Relaxed point defects in Ag2CdSnSe2S2 (C2)

Each is one defect in a periodic cell, named by the atoms that it adds and removes. Nearby atoms may have rearranged, and its site needn't be the most stable one. Unless it was free, the lattice is the bulk crystal's, which may come from another functional.

One interstitial Ni atom (Ag12Cd6NiS12Se12Sn6, charge +2, atomic moments summing to 1.8 μB), loosely relaxed in r2SCAN+rVV10:
49
Lattice="4.1672 -8.7172 5.3122 4.1672 8.7172 5.3122 -5.0877 0 10.513" pbc="T T T"
S 0.673 1.425 1.921
Ag 1.662 -2.926 3.708
Ag 1.548 2.774 3.802
Se -0.385 -1.373 4.525
Cd 4.18 -5.694 5.347
Cd 4.167 6.01 5.334
Cd 4.15 -0.02 5.358
Se 2.092 -4.19 5.994
Se 2.006 1.422 5.999
Ag -0.09 -0.112 6.809
S 4.881 4.386 7.202
S -1.966 1.471 7.257
S 4.759 -1.401 7.413
Sn 3.017 2.971 7.692
Sn 2.921 -8.58 7.957
Sn 2.886 -2.825 7.993
S 0.951 -1.494 8.604
S 1.125 4.315 8.589
Ag -0.972 -3.084 8.889
Ag -1.004 2.939 9.025
Ag 5.609 -0.02 9.286
Se -2.93 -1.436 9.718
Se 3.714 -4.326 9.875
Se 3.496 1.742 9.936
Ni 1.448 3.189 10.495
Cd 1.587 -5.719 10.603
Cd 1.618 -0.106 10.59
Cd 1.617 6.137 10.608
Se -0.51 -4.25 11.253
Se -0.342 1.638 11.319
Se 6.199 -1.382 11.43
Ag -2.5 -0.119 11.913
Ag 4.174 -2.998 12.082
Ag 4.337 2.989 12.224
S 2.076 4.184 12.452
S 2.273 -1.464 12.599
Sn 0.344 -2.816 13.179
Sn 0.299 -8.589 13.253
Sn 0.207 2.944 13.509
S -1.511 -1.389 13.799
S 5.167 1.439 13.966
S -1.643 4.391 13.973
Ag 3.244 -0.092 14.428
Se 1.174 -4.214 15.144
Se 1.194 1.451 15.266
Se 3.612 -1.381 16.682
Ag 1.554 -2.969 17.429
Ag 1.762 2.812 17.447
S 2.556 1.412 19.314

One interstitial Ni atom (Ag12Cd6NiS12Se12Sn6, charge +4), loosely relaxed in r2SCAN+rVV10:
49
Lattice="4.1672 -8.7172 5.3122 4.1672 8.7172 5.3122 -5.0877 0 10.513" pbc="T T T"
S 0.643 1.36 2.089
Ag 1.66 -2.877 3.736
Ag 1.639 2.886 3.794
Se -0.433 -1.462 4.602
Cd 4.247 0.054 5.434
Cd 4.174 5.956 5.445
Cd 4.111 -5.902 5.454
Se 2.15 -4.218 5.979
Se 2.073 1.511 6.041
Ag 0.092 -0.066 6.827
S -2.124 1.089 6.765
S 4.974 -1.608 7.261
S 4.716 4.363 7.38
Sn 2.852 -8.677 8.036
Sn 2.991 -2.825 7.966
Sn 2.886 2.916 8.038
Ag -1.025 2.612 8.169
S 1.096 -1.416 8.634
S 0.808 4.268 8.763
Ag -0.908 -2.785 9.084
Ag 5.736 -0.16 9.129
Se 3.726 -4.314 9.907
Se -2.984 -1.301 9.888
Se 3.792 1.503 9.938
Ni -0.686 4.024 10.321
Cd 1.508 -5.657 10.431
Cd 1.643 0.141 10.609
Cd 1.638 5.906 10.752
Se -0.426 1.857 11.215
Se -0.533 -4.203 11.284
Se 6.167 -1.41 11.409
Ag -2.334 0.121 12.036
Ag 4.296 2.955 12.078
Ag 4.219 -3.023 12.174
S 2.28 -1.425 12.528
S 2.344 4.381 12.672
Sn 0.375 -2.744 13.185
Sn 0.429 3.057 13.39
S -1.503 -1.351 13.876
S 5.103 1.434 13.856
S -1.52 4.396 13.995
Ag 3.193 -0.05 14.414
Se 1.232 -4.515 14.96
Se 1.243 1.557 15.259
Se 3.567 -1.497 16.566
Ag 1.726 -3.31 17.235
Ag 1.651 2.963 17.469
Sn 4.364 -0.023 18.539
S 2.55 1.429 19.214

One interstitial Ni atom (Ag12Cd6NiS12Se12Sn6), loosely relaxed in r2SCAN+rVV10:
49
Lattice="4.1672 -8.7172 5.3122 4.1672 8.7172 5.3122 -5.0877 0 10.513" pbc="T T T"
S 0.628 1.474 1.851
Ag 1.62 -2.959 3.806
Ag 1.434 2.746 3.826
Se -0.336 -1.219 4.482
Cd 4.168 0.1 5.313
Cd 4.122 5.937 5.328
Se 2.03 -4.286 6.04
Se 2.065 1.524 6.06
Ag 0.01 -0.056 6.842
S 4.814 -1.485 7.219
S -1.938 1.494 7.163
S 4.856 4.391 7.252
Sn 2.881 -8.547 7.877
Sn 2.909 -2.805 7.922
Sn 3.003 2.987 7.931
S 1.005 -1.482 8.613
S 1.138 4.223 8.914
Ag -0.93 -3.056 8.993
Ag -1.106 2.869 9.084
Ag 5.873 -0.317 9.159
Se -3.006 -1.45 9.671
Se 3.88 1.433 9.758
Se 3.731 -4.219 9.897
Cd 1.605 -5.675 10.514
Cd 1.692 0.121 10.517
Cd 1.697 6.209 10.586
Ni 0.923 3.199 11.011
Se -0.554 1.342 11.174
Se -0.52 -4.277 11.281
Se 6.13 -1.492 11.475
Ag -2.716 -0.275 11.973
Ag 4.08 2.787 11.996
S 2.253 4.443 12.329
Ag 4.154 -3.257 12.372
S 2.308 -1.509 12.442
Sn 0.348 -2.751 13.138
Sn 0.332 -8.561 13.176
Sn 0.212 3.007 13.258
S -1.541 -1.4 13.836
S 5.143 1.505 13.87
S -1.687 4.312 13.99
Ag 3.187 -0.04 14.233
Se 1.16 -4.164 15.108
Se 1.183 1.547 15.091
Cd -0.933 -5.639 15.767
Se 3.635 -1.271 16.545
Ag 1.76 -2.982 17.427
Ag 1.659 2.782 17.365
S 2.575 1.418 19.231

One interstitial Ni atom (Ag12Cd6NiS12Se12Sn6, charge +1, atomic moments summing to 0.9 μB), loosely relaxed in r2SCAN+rVV10:
49
Lattice="4.1672 -8.7172 5.3122 4.1672 8.7172 5.3122 -5.0877 0 10.513" pbc="T T T"
S 0.699 1.46 1.944
Ag 1.697 -2.925 3.77
Ag 1.542 2.694 3.922
Se -0.403 -1.359 4.531
Cd 4.15 -5.67 5.369
Cd 4.166 -0.031 5.409
Cd 4.242 5.933 5.411
Se 2.038 -4.223 6.048
Se 2.07 1.413 6.131
Ag 0 -0.188 6.86
S -1.941 1.388 7.177
S 4.836 -1.569 7.323
S 4.87 4.339 7.315
Sn 2.943 -8.561 7.941
Sn 3.004 2.939 7.938
Sn 2.898 -2.836 8.005
S 1.068 4.385 8.505
S 1.003 -1.499 8.715
Ag -0.896 -3.159 8.754
Ag -1.075 2.954 8.856
Ag 5.686 -0.134 9.154
Se -2.884 -1.492 9.704
Se 3.707 -4.354 9.889
Se 3.805 1.562 9.942
Ni 0.973 3.585 10.463
Cd 1.535 6.224 10.524
Cd 1.551 -5.718 10.601
Cd 1.667 0.118 10.601
Se -0.542 -4.231 11.233
Se -0.386 1.729 11.284
Se 6.283 -1.385 11.406
Ag -2.497 -0.087 11.85
Ag 4.151 -2.877 11.989
Ag 4.173 2.997 12.222
S 1.972 4.187 12.383
S 2.228 -1.414 12.563
Sn 0.311 -2.775 13.156
Sn 0.324 -8.612 13.279
Sn 0.218 2.913 13.52
S -1.532 -1.335 13.792
S 5.179 1.461 13.926
S -1.647 4.327 14.067
Ag 3.261 -0.07 14.377
Se 1.138 -4.216 15.094
Se 1.213 1.435 15.304
Se 3.562 -1.323 16.686
Ag 1.709 -3.128 17.425
Ag 1.758 2.804 17.491
S 2.601 1.398 19.344
